Relaxed structures from a DFT study of interstitial H in amorphous In-Ga-Zn oxide (In:Ga:Zn = 3:1:1)

They can include metastable forms and reference structures, such as a clean host or a free molecule. Learned potentials proposed many of the starting structures, and made any amorphous part.

A periodic cell (Ga14HIn42O98Zn14, charge +1), relaxed in r2SCAN:
169
Lattice="12.9138 0 0 0 12.9138 0 0 0 12.9138" pbc="T T T"
In 4.998 7.304 0.05
In 4.817 10.649 0.112
O 3.763 12.476 0.233
O 11.314 1.801 0.388
O 4.054 2.434 0.435
Ga 5.127 0.809 0.451
Ga 9.427 1.435 0.458
O 8.728 9.648 0.537
O 1.091 5.888 0.629
In 1.984 2.449 0.728
O 11.678 8.38 0.674
Zn 2.394 9.034 0.948
In 0.009 12.752 0.985
O 11.294 4.86 1.067
O 5.989 5.158 1.196
O 8.578 6.047 1.165
O 1.108 10.85 1.206
O 6.435 11.786 1.178
Ga 2.778 5.827 1.306
O 6.231 8.345 1.539
O 11.344 11.251 1.647
Ga 11.807 3.072 1.711
O 3.664 7.341 1.725
Ga 12.59 9.703 1.696
O 6.129 1.544 1.768
In 12.43 6.653 1.759
O 3.817 10.137 1.948
O 1.819 0.654 2.011
O 0.668 3.178 2.135
In 5.171 3.453 2.121
O 1.078 8.306 2.125
O 8.977 1.111 2.191
O 3.16 4.308 2.232
In 7.452 10.062 2.163
Ga 7.33 0.23 2.455
In 2.779 11.814 2.452
In 7.049 6.556 2.595
O 12.081 0.669 2.794
In 9.784 5.02 2.918
In 4.653 8.606 3.138
O 8.383 11.645 3.107
O 10.814 3.252 3.234
In 10.306 12.511 3.189
O 8.331 8.483 3.438
O 12.097 9.308 3.439
O 11.021 6.67 3.52
O 0.813 6.071 3.639
O 7.919 5.05 3.711
In 0.873 0.848 3.927
In 1.899 4.123 3.909
Ga 1.437 7.843 3.888
O 6.005 10.037 3.969
O 5.316 3.312 4.123
In 10.258 8.693 4.093
O 1.239 11.571 4.149
O 5.846 7.17 4.157
O 6.733 0.629 4.26
O 3.909 12.47 4.254
O 3.17 7.918 4.441
O 2.451 2.118 4.538
Zn 4.452 1.628 4.64
O 10.715 10.85 4.766
Ga 12.692 10.433 4.882
O 10.019 0.775 4.986
Zn 6.799 4.231 5.042
In 5.919 11.822 5.034
Zn 8.234 1.432 5.145
In 12.209 5.698 5.177
In 11.268 2.546 5.254
O 0.233 3.778 5.253
O 0.671 8.722 5.324
In 7.228 8.842 5.3
O 10.454 4.627 5.524
In 4.353 6.607 5.609
O 2.972 4.853 5.673
O 12.892 1.193 5.849
In 2.597 11.554 5.828
O 8.096 3.141 6.122
O 9.252 8.165 6.06
H 9.194 7.204 6.238
O 7.657 10.89 6.154
Zn 1.411 2.481 6.267
In 9.713 11.813 6.315
O 5.733 5.213 6.423
O 5.072 1.859 6.52
O 0.06 11.089 6.576
O 5.811 8.085 6.652
O 2.823 9.75 6.73
O 0.34 6.492 6.78
O 4.801 11.72 6.828
Ga 1.604 8.328 6.909
Ga 9.533 4.311 7.121
O 8.3 0.462 7.217
In 4.323 3.821 7.152
Zn 1.842 5.296 7.284
O 3.038 7.115 7.292
O 2.137 12.778 7.409
O 10.79 2.777 7.491
In 6.952 2.141 7.627
O 2.679 2.507 7.636
O 8.433 5.681 7.649
Zn 6.727 6.562 7.636
In 4.648 9.619 7.603
In 0.055 0.043 7.728
O 10.857 0.001 7.722
O 10.293 10.389 7.875
In 3.945 0.656 7.953
Zn 12.274 9.962 8.038
In 7.081 11.824 8.148
Zn 9.359 8.857 8.291
Ga 9.799 1.371 8.378
O 10.832 5.117 8.544
O 0.65 8.6 8.474
O 6.261 10.098 8.732
O 5.899 0.559 8.826
O 5.713 3.366 8.797
O 0.577 4.541 8.814
O 3.266 4.847 8.751
In 12.528 6.609 8.786
O 8.538 2.611 8.959
Ga 11.882 3.571 8.963
Ga 3.705 6.699 9.053
O 10.884 7.841 9.205
O 8.009 7.9 9.154
O 0.118 1.887 9.276
O 5.566 6.505 9.293
O 12.534 11.517 9.344
O 4.125 8.67 9.439
In 2.015 3.026 9.55
In 9.326 6.287 9.582
In 10.394 11.692 9.666
O 8.32 11.816 9.825
Zn 6.379 4.861 9.881
O 3.449 1.391 10.114
O 10.361 0.909 10.169
O 2.242 7.031 10.162
In 6.277 8.585 10.152
In 5.515 1.946 10.39
In 2.398 9.126 10.525
Zn 9.219 3.072 10.69
O 8.182 4.882 10.699
O 11.243 3.496 10.806
O 2.182 11.3 10.783
O 12.497 6.276 10.991
O 10.468 10.042 11.048
Ga 0.353 11.126 10.996
In 12.09 1.451 11.225
In 11.573 8.242 11.327
O 0.472 9.321 11.391
Zn 2.683 0.117 11.458
O 5.837 3.748 11.495
In 1.515 5.706 11.503
O 2.103 3.684 11.582
O 6.241 10.205 11.63
O 9.983 6.795 11.651
In 7.414 11.915 11.679
O 6.1 0.615 11.819
O 6.721 7.249 11.826
Zn 4.048 3.986 12.032
Zn 11.161 5.129 11.997
O 12.105 12.184 11.999
O 1.072 1.099 12.289
O 3.622 8.961 12.346
O 3.595 5.79 12.484
O 8.682 2.89 12.566
O 9.101 12.664 12.637
In 7.494 4.624 12.7
In 8.547 7.74 12.795
In 10.275 10.953 12.854

A periodic cell (Ga14HIn42O98Zn14, charge +1), relaxed in HSE06:
169
Lattice="12.9138 0 0 0 12.9138 0 0 0 12.9138" pbc="T T T"
In 4.989 7.36 0.051
In 4.863 10.695 0.156
O 3.798 12.5 0.173
Ga 5.124 0.843 0.44
Ga 9.409 1.404 0.438
O 11.284 1.806 0.366
O 4.03 2.455 0.46
O 1.114 5.896 0.627
O 8.769 9.577 0.581
In 1.972 2.405 0.715
O 11.715 8.345 0.66
Zn 2.407 9.07 0.989
In 0.023 12.701 0.973
O 11.315 4.859 1.056
O 6.007 5.103 1.224
O 8.559 6.02 1.158
O 1.104 10.82 1.233
Ga 2.796 5.846 1.316
O 6.414 11.758 1.28
O 6.238 8.33 1.561
O 11.336 11.225 1.621
Ga 11.804 3.062 1.691
O 3.66 7.379 1.718
Ga 12.573 9.676 1.699
O 6.104 1.534 1.784
In 12.451 6.639 1.758
O 1.827 0.607 2.003
O 3.829 10.169 1.979
O 0.673 3.142 2.109
In 5.156 3.439 2.149
O 1.076 8.3 2.144
O 8.956 1.072 2.16
In 7.476 10.044 2.172
O 3.179 4.357 2.278
Ga 7.312 0.194 2.462
In 2.743 11.78 2.54
In 7.032 6.528 2.596
O 12.079 0.644 2.75
In 9.784 5.012 2.881
In 4.662 8.605 3.147
O 8.418 11.62 3.099
O 10.82 3.259 3.217
In 10.303 12.513 3.176
O 12.069 9.286 3.443
O 11.021 6.639 3.512
O 8.329 8.482 3.466
O 0.81 6.068 3.642
O 7.947 5.067 3.72
In 0.846 0.886 3.889
In 1.911 4.136 3.916
Ga 1.44 7.834 3.897
O 6.003 10.024 3.989
O 5.333 3.292 4.134
O 5.828 7.147 4.142
In 10.253 8.654 4.091
O 1.178 11.592 4.133
O 6.719 0.573 4.264
O 3.175 7.909 4.438
O 3.836 12.413 4.357
O 2.441 2.117 4.509
Zn 4.432 1.645 4.684
O 10.737 10.855 4.78
Ga 12.661 10.436 4.87
O 10.014 0.781 4.962
Zn 6.811 4.234 5.047
In 5.861 11.799 5.035
Zn 8.208 1.391 5.182
O 0.233 3.757 5.21
In 12.206 5.661 5.156
In 11.251 2.538 5.253
O 0.702 8.754 5.318
In 7.242 8.862 5.305
O 10.471 4.589 5.546
In 4.356 6.61 5.605
O 2.975 4.857 5.676
O 12.891 1.194 5.833
In 2.433 11.544 5.871
O 8.084 3.133 6.144
O 9.266 8.146 6.051
O 7.682 10.88 6.135
Zn 1.42 2.475 6.247
H 9.194 7.191 6.221
In 9.699 11.801 6.306
O 5.721 5.222 6.422
O 5.064 1.879 6.551
O 5.823 8.1 6.636
O 0.141 11.111 6.555
O 2.865 9.776 6.738
O 0.309 6.466 6.751
Ga 1.633 8.355 6.901
O 4.932 11.74 6.915
Ga 9.53 4.304 7.128
O 8.276 0.472 7.181
In 4.321 3.846 7.176
Zn 1.84 5.321 7.276
O 3.043 7.135 7.289
O 2.139 12.812 7.434
O 10.77 2.766 7.516
O 2.674 2.535 7.635
Zn 6.722 6.571 7.637
In 4.683 9.63 7.611
In 0.04 0.076 7.736
In 6.949 2.156 7.652
O 8.421 5.659 7.674
O 10.847 12.909 7.688
O 10.327 10.374 7.852
In 3.953 0.673 7.957
Zn 12.307 9.979 8.013
In 7.021 11.842 8.077
Zn 9.384 8.843 8.282
Ga 9.789 1.347 8.389
O 0.624 8.567 8.423
O 10.812 5.109 8.559
O 3.252 4.88 8.746
In 12.497 6.598 8.746
O 6.304 10.09 8.731
O 5.713 3.389 8.804
O 0.558 4.537 8.796
O 5.897 0.588 8.853
O 8.52 2.55 9.002
Ga 11.87 3.565 8.968
Ga 3.711 6.727 9.054
O 10.877 7.819 9.216
O 8.022 7.903 9.165
O 0.116 1.888 9.28
O 5.566 6.526 9.292
O 12.535 11.527 9.319
O 4.142 8.708 9.442
In 2.001 3.047 9.538
In 9.314 6.287 9.591
In 10.399 11.665 9.636
O 8.33 11.848 9.716
Zn 6.366 4.884 9.905
O 3.447 1.413 10.102
O 10.397 0.856 10.15
O 2.307 7.072 10.221
In 6.299 8.618 10.159
In 5.495 1.974 10.389
In 2.45 9.156 10.578
Zn 9.211 3.102 10.694
O 8.17 4.903 10.736
O 11.233 3.482 10.802
O 2.167 11.301 10.763
O 12.519 6.279 10.965
O 10.486 10.054 11.049
Ga 0.342 11.117 10.97
In 12.083 1.436 11.226
In 11.585 8.238 11.316
O 0.478 9.317 11.344
Zn 2.692 0.11 11.434
O 5.817 3.754 11.5
In 1.529 5.733 11.506
In 7.407 11.986 11.528
O 2.105 3.714 11.557
O 9.997 6.8 11.648
O 6.259 10.281 11.631
O 6.131 0.674 11.826
O 6.702 7.321 11.833
Zn 11.186 5.136 11.981
O 12.122 12.175 11.998
Zn 4.034 4.008 12.059
O 1.065 1.094 12.28
O 3.657 9.023 12.38
O 3.621 5.817 12.51
O 8.659 2.861 12.559
O 9.064 12.638 12.595
In 7.477 4.569 12.725
In 8.548 7.7 12.793
In 10.233 10.939 12.853

A periodic cell (Ga14HIn42O98Zn14, charge +1), relaxed in r2SCAN:
169
Lattice="12.9138 0 0 0 12.9138 0 0 0 12.9138" pbc="T T T"
In 4.999 7.328 0.004
In 4.747 10.64 0.043
O 3.743 12.489 0.199
Ga 5.092 0.846 0.353
O 11.285 1.831 0.425
O 4.053 2.461 0.383
O 8.66 9.743 0.42
Ga 9.406 1.481 0.631
O 1.113 5.926 0.623
In 1.993 2.477 0.73
O 11.673 8.399 0.69
Zn 2.374 9.013 0.942
In 0.017 12.773 1.003
O 11.306 4.886 1.076
O 8.581 6.069 1.136
O 6.442 11.728 1.112
O 5.978 5.159 1.157
O 1.096 10.862 1.219
Ga 2.81 5.82 1.283
O 6.24 8.328 1.49
O 6.112 1.508 1.693
Ga 11.817 3.091 1.736
O 3.664 7.352 1.703
Ga 12.568 9.72 1.738
O 11.358 11.28 1.667
In 12.457 6.68 1.77
O 3.818 10.134 1.917
O 1.814 0.668 2.016
O 0.674 3.209 2.134
In 5.188 3.442 2.077
O 3.164 4.291 2.201
O 1.06 8.343 2.157
In 7.468 10.023 2.154
Ga 7.269 0.159 2.394
O 8.884 1.21 2.375
In 2.772 11.811 2.435
In 7.059 6.552 2.581
O 12.064 0.705 2.804
In 9.786 5.059 2.843
O 8.409 11.638 3.016
In 4.679 8.613 3.114
O 10.793 3.281 3.239
In 10.324 12.49 3.244
O 8.348 8.428 3.337
O 11.056 6.648 3.513
O 12.024 9.324 3.469
O 7.911 4.975 3.624
O 0.865 6.083 3.637
In 0.862 0.834 3.943
In 1.916 4.123 3.903
Ga 1.472 7.859 3.9
O 6.055 10.023 3.975
O 5.301 3.281 4.076
O 5.834 7.144 4.117
O 6.685 0.592 4.181
In 10.229 8.639 4.189
O 1.216 11.569 4.162
O 3.901 12.45 4.206
O 3.2 7.968 4.444
O 2.43 2.116 4.529
Zn 4.427 1.583 4.555
Zn 8.281 1.647 4.591
O 10.734 10.967 4.79
Ga 12.659 10.443 4.9
O 9.979 0.824 5.008
Zn 6.779 4.237 5.001
In 5.922 11.815 5.06
In 12.248 5.733 5.155
In 11.252 2.562 5.255
O 0.228 3.796 5.251
O 0.66 8.718 5.317
In 7.292 8.831 5.307
O 10.486 4.652 5.529
In 4.372 6.625 5.604
O 2.992 4.851 5.664
In 2.612 11.517 5.81
O 12.858 1.214 5.857
O 8.036 3.022 5.946
O 9.214 8.274 5.991
O 7.628 11.01 6.202
Zn 1.401 2.484 6.26
In 9.694 11.889 6.343
O 4.988 1.8 6.443
O 5.761 5.223 6.397
O 5.815 8.073 6.619
O 0.037 11.053 6.607
O 0.356 6.505 6.791
O 2.787 9.735 6.77
O 4.693 11.676 6.773
Ga 1.582 8.316 6.912
In 4.343 3.808 7.12
Ga 9.702 4.486 7.146
Zn 1.863 5.298 7.283
O 3.035 7.099 7.285
In 6.906 1.986 7.369
O 2.106 12.787 7.356
O 8.392 0.454 7.467
O 2.671 2.513 7.627
O 10.709 2.846 7.59
Zn 6.804 6.549 7.621
In 4.648 9.597 7.572
In 0.06 0.012 7.718
O 10.898 0.041 7.772
In 3.909 0.631 7.929
Zn 9.425 8.704 7.93
O 10.223 10.427 7.906
O 8.256 5.186 7.979
Zn 12.213 9.961 8.071
In 7.171 11.774 8.282
Ga 9.8 1.393 8.409
O 10.883 5.208 8.546
O 0.649 8.629 8.493
O 5.885 0.497 8.724
O 5.805 3.289 8.662
O 3.307 4.824 8.744
O 6.28 10.046 8.694
H 8.294 3.525 8.834
O 0.596 4.572 8.839
In 12.568 6.664 8.812
O 8.001 7.792 8.918
Ga 11.908 3.61 9.016
Ga 3.723 6.684 9.04
O 8.38 2.587 9.129
O 10.877 7.878 9.18
O 0.102 1.926 9.312
O 5.584 6.471 9.282
O 4.133 8.645 9.42
O 12.509 11.528 9.37
In 2.034 3.035 9.544
In 9.33 6.315 9.639
In 10.366 11.687 9.672
Zn 6.434 4.81 9.789
O 8.323 11.779 10.013
O 3.479 1.395 10.082
O 2.219 7.013 10.111
In 6.315 8.529 10.089
O 10.281 1.011 10.219
In 5.595 1.906 10.287
In 2.378 9.121 10.467
O 8.249 4.825 10.73
O 11.26 3.543 10.844
O 2.171 11.313 10.765
Zn 9.315 2.959 10.879
O 12.492 6.31 11.01
Ga 0.343 11.132 11.012
O 10.536 10.09 11.091
In 12.093 1.463 11.248
In 11.576 8.277 11.343
Zn 2.674 0.138 11.421
O 5.846 3.72 11.399
O 0.488 9.328 11.401
In 1.518 5.72 11.497
O 2.104 3.7 11.572
O 6.18 10.157 11.589
O 9.973 6.85 11.658
O 6.095 0.575 11.757
O 6.753 7.235 11.788
In 7.409 11.833 11.871
Zn 4.066 3.99 11.952
Zn 11.162 5.185 12.027
O 12.107 12.233 12.008
O 1.076 1.127 12.295
O 3.567 8.939 12.315
O 3.614 5.792 12.453
O 8.656 2.906 12.699
In 7.469 4.651 12.669
In 8.532 7.784 12.819
O 9.079 12.719 12.81
In 10.289 11.015 12.875

A periodic cell (Ga14HIn42O98Zn14, charge +1), relaxed in HSE06:
169
Lattice="12.9138 0 0 0 12.9138 0 0 0 12.9138" pbc="T T T"
In 4.78 10.669 0.078
O 3.771 12.503 0.157
Ga 5.087 0.872 0.344
O 11.28 1.837 0.406
O 4.033 2.474 0.411
O 8.706 9.654 0.472
Ga 9.416 1.448 0.605
O 1.141 5.94 0.619
In 1.984 2.433 0.718
O 11.705 8.375 0.69
Zn 2.378 9.043 0.985
In 0.025 12.734 0.995
O 11.325 4.89 1.067
O 8.56 6.04 1.126
O 6.475 11.703 1.109
O 6.006 5.085 1.174
Ga 2.831 5.836 1.294
O 1.094 10.837 1.257
O 6.245 8.314 1.504
O 11.36 11.265 1.649
O 6.1 1.489 1.698
Ga 11.828 3.086 1.717
O 3.634 7.404 1.682
In 12.483 6.667 1.763
Ga 12.547 9.7 1.762
O 3.842 10.161 1.946
O 1.809 0.628 2.012
O 0.69 3.202 2.095
In 5.173 3.422 2.102
O 3.187 4.336 2.245
O 1.038 8.345 2.19
In 7.489 9.99 2.162
O 8.889 1.168 2.336
Ga 7.276 0.128 2.379
In 2.742 11.782 2.493
In 7.043 6.52 2.582
O 12.066 0.691 2.773
In 9.785 5.043 2.794
O 8.435 11.609 2.99
In 4.683 8.597 3.127
O 10.809 3.292 3.22
In 10.324 12.497 3.241
O 8.314 8.406 3.398
O 11.062 6.604 3.502
O 11.96 9.33 3.492
O 0.865 6.079 3.641
O 7.953 5.007 3.651
In 0.84 0.829 3.929
In 1.922 4.122 3.899
Ga 1.466 7.854 3.916
O 5.694 6.997 4.012
O 6.06 10.001 3.995
O 5.315 3.241 4.082
O 6.689 0.532 4.163
In 10.223 8.525 4.173
O 1.202 11.574 4.181
O 3.867 12.432 4.239
O 2.406 2.107 4.503
O 3.187 7.994 4.458
Zn 4.392 1.585 4.581
Zn 8.236 1.613 4.625
O 10.784 11.07 4.808
Ga 12.634 10.453 4.911
O 9.966 0.858 4.993
Zn 6.774 4.248 4.997
In 12.258 5.695 5.143
In 5.875 11.802 5.051
In 11.244 2.563 5.238
O 0.229 3.775 5.211
O 0.648 8.724 5.318
In 7.361 8.951 5.369
O 10.511 4.625 5.564
In 4.356 6.61 5.583
O 2.985 4.844 5.664
O 12.845 1.214 5.84
In 2.578 11.511 5.841
O 7.982 2.998 5.946
O 9.26 8.313 6.002
Zn 1.403 2.468 6.243
O 7.637 11.043 6.19
In 9.706 11.915 6.348
O 5.741 5.227 6.402
O 4.969 1.805 6.463
O 5.843 8.088 6.545
O 0.076 11.049 6.616
O 0.335 6.481 6.775
O 2.788 9.74 6.788
O 4.689 11.667 6.778
Ga 1.581 8.326 6.906
In 4.335 3.82 7.132
Ga 9.737 4.497 7.185
Zn 1.862 5.313 7.283
O 3.038 7.113 7.277
O 2.096 12.823 7.343
In 6.89 1.991 7.383
O 8.386 0.465 7.474
In 4.661 9.581 7.543
O 2.657 2.539 7.628
O 10.713 2.855 7.629
Zn 6.8 6.555 7.607
In 0.049 0.005 7.698
O 10.9 0.061 7.76
In 3.898 0.645 7.929
O 10.229 10.449 7.912
O 8.272 5.193 7.982
Zn 9.453 8.712 7.959
Zn 12.224 9.971 8.075
In 7.161 11.789 8.275
Ga 9.798 1.397 8.418
O 0.618 8.592 8.464
O 10.88 5.215 8.584
O 6.315 10.031 8.631
O 5.874 0.499 8.723
O 5.797 3.292 8.664
O 3.302 4.845 8.737
H 8.295 3.527 8.836
O 0.587 4.585 8.841
In 12.543 6.662 8.793
O 8.005 7.798 8.926
Ga 11.916 3.608 9.04
Ga 3.732 6.703 9.032
O 8.38 2.597 9.138
O 10.869 7.869 9.197
O 0.108 1.945 9.34
O 5.587 6.489 9.262
O 4.152 8.68 9.407
O 12.497 11.545 9.361
In 2.027 3.054 9.54
In 9.314 6.322 9.651
In 10.363 11.689 9.678
Zn 6.422 4.824 9.799
O 8.321 11.777 9.991
O 3.477 1.401 10.062
In 6.321 8.569 10.074
O 10.294 0.995 10.213
O 2.29 7.049 10.164
In 5.574 1.916 10.274
In 2.425 9.148 10.503
O 2.156 11.311 10.737
O 8.229 4.85 10.76
Zn 9.318 2.975 10.875
O 11.255 3.54 10.852
O 12.517 6.324 11
Ga 0.332 11.125 10.991
O 10.564 10.103 11.1
In 12.095 1.45 11.249
In 11.588 8.278 11.344
Zn 2.681 0.125 11.401
O 5.83 3.712 11.39
O 0.495 9.326 11.363
In 1.539 5.744 11.499
O 2.116 3.727 11.552
O 6.173 10.218 11.568
O 9.984 6.856 11.653
O 6.111 0.627 11.757
O 6.716 7.311 11.777
In 7.394 11.882 11.83
Zn 4.065 4.007 11.981
Zn 11.185 5.196 12.014
O 12.128 12.231 12.008
O 1.08 1.121 12.285
O 3.585 8.995 12.339
O 3.647 5.811 12.48
O 8.649 2.869 12.684
In 7.453 4.579 12.683
In 8.513 7.734 12.802
O 9.083 12.688 12.773
In 4.981 7.387 12.912
In 10.262 10.98 12.89

A periodic cell (Ga14HIn42O98Zn14, charge -1), relaxed in r2SCAN:
169
Lattice="12.9138 0 0 0 12.9138 0 0 0 12.9138" pbc="T T T"
In 4.996 7.312 0.027
H 10.797 1.245 0.144
O 12.597 2.666 0.1
O 3.788 12.411 0.146
In 4.892 10.617 0.193
Ga 4.999 0.856 0.424
Ga 9.242 1.288 0.373
In 1.764 2.363 0.519
O 3.905 2.461 0.473
O 11.693 8.33 0.646
O 8.793 9.556 0.622
O 1.105 5.78 0.677
In 0.068 12.61 0.89
Zn 2.383 9.039 0.952
O 11.307 4.954 1.111
O 8.572 6.002 1.138
O 5.971 5.148 1.2
O 1.095 10.744 1.198
Ga 2.803 5.831 1.341
O 6.322 11.683 1.424
O 6.212 8.335 1.52
O 11.317 11.215 1.606
Ga 12.052 3.235 1.749
O 3.625 7.401 1.681
Ga 12.517 9.662 1.699
O 6.008 1.509 1.772
In 12.459 6.667 1.79
O 1.829 0.58 1.893
O 3.787 10.121 1.985
O 8.844 1.084 2.144
O 1.052 8.28 2.145
In 5.13 3.453 2.151
In 7.499 10.024 2.205
O 3.306 4.503 2.434
Ga 7.234 0.161 2.459
O 12.046 0.737 2.527
O 0.862 3.077 2.453
In 2.734 11.768 2.52
In 7.074 6.546 2.593
In 9.8 4.987 2.846
In 4.661 8.573 3.136
O 8.404 11.633 3.149
In 10.299 12.571 3.12
O 10.929 3.274 3.192
O 8.328 8.378 3.378
O 12.014 9.258 3.445
O 11.034 6.604 3.541
In 0.833 1.067 3.712
O 7.946 4.997 3.665
O 0.819 6.065 3.687
Ga 1.438 7.834 3.906
In 1.973 4.138 3.995
O 6.034 9.942 4.011
O 5.373 3.28 4.145
O 5.827 7.101 4.13
O 1.126 11.637 4.054
In 10.232 8.562 4.176
O 6.642 0.587 4.262
O 3.839 12.347 4.331
O 3.173 7.902 4.449
O 2.521 2.069 4.557
Zn 4.51 1.599 4.657
O 10.793 11.016 4.705
Ga 12.637 10.488 4.813
O 10.004 0.849 4.904
Zn 6.828 4.24 5.037
In 5.86 11.741 5
Zn 8.182 1.388 5.132
In 12.203 5.671 5.197
In 11.257 2.548 5.269
O 0.703 8.797 5.301
In 7.319 8.794 5.324
O 0.266 3.783 5.364
O 10.452 4.57 5.534
In 4.386 6.615 5.621
O 12.88 1.168 5.736
O 3.02 4.865 5.713
In 2.365 11.552 5.817
O 9.258 8.24 5.997
O 8.094 3.125 6.116
O 7.678 10.89 6.11
Zn 1.442 2.369 6.245
In 9.711 11.81 6.271
O 5.775 5.229 6.421
O 5.098 1.847 6.536
O 0.156 11.123 6.526
O 5.828 8.094 6.647
O 2.862 9.791 6.713
O 0.37 6.526 6.753
Ga 1.648 8.348 6.876
O 4.95 11.73 6.905
O 8.286 0.473 7.108
In 4.357 3.825 7.143
Ga 9.51 4.318 7.108
Zn 1.84 5.288 7.275
O 3.062 7.134 7.287
O 2.128 12.826 7.405
In 6.975 2.135 7.628
O 2.706 2.514 7.608
O 10.663 2.765 7.588
Zn 6.803 6.594 7.632
In 4.674 9.627 7.614
O 10.845 0.01 7.673
In 0.029 0.085 7.719
O 10.373 10.357 7.808
In 3.977 0.636 7.94
Zn 9.475 8.688 7.933
O 8.244 5.318 7.954
Zn 12.335 9.971 7.979
In 7.03 11.818 7.991
O 10.859 5.189 8.445
O 0.698 8.613 8.447
Ga 9.761 1.288 8.476
O 3.27 4.851 8.725
O 5.726 3.373 8.772
O 0.564 4.551 8.803
In 12.567 6.627 8.773
O 6.259 10.132 8.803
O 5.92 0.534 8.855
Ga 11.844 3.601 8.933
Ga 3.729 6.689 9.046
O 8.04 7.859 8.967
O 0.104 1.917 9.231
O 8.382 2.296 9.191
O 10.912 7.843 9.178
O 5.59 6.492 9.294
O 12.566 11.509 9.296
O 4.146 8.638 9.424
In 2.018 3.014 9.5
In 9.352 6.289 9.584
In 10.428 11.588 9.623
O 8.366 11.895 9.606
Zn 6.481 4.849 9.803
O 3.494 1.381 10.051
In 6.336 8.539 10.106
O 10.476 0.784 10.191
O 2.258 7 10.172
In 5.559 1.966 10.363
In 2.417 9.093 10.515
O 2.214 11.22 10.645
Zn 9.173 3.107 10.718
O 11.135 3.521 10.724
O 8.201 4.898 10.759
O 12.517 6.263 10.998
O 10.371 9.994 11.04
Ga 0.389 11.136 10.952
In 12.136 1.491 11.245
Zn 2.815 0.001 11.327
In 11.569 8.247 11.312
O 0.463 9.32 11.344
In 7.297 11.94 11.337
O 2.126 3.663 11.509
O 5.819 3.755 11.474
In 1.524 5.683 11.53
O 10.006 6.782 11.628
O 6.271 10.186 11.636
O 6.059 0.634 11.834
O 6.74 7.266 11.807
Zn 4.038 3.961 12.041
Zn 11.217 5.085 12.008
O 12.056 12.085 11.976
O 1.184 0.79 12.075
O 3.639 8.977 12.344
O 3.594 5.773 12.503
O 8.602 2.846 12.579
O 8.8 12.502 12.618
In 7.449 4.588 12.717
In 8.574 7.701 12.796
In 10.181 10.965 12.827
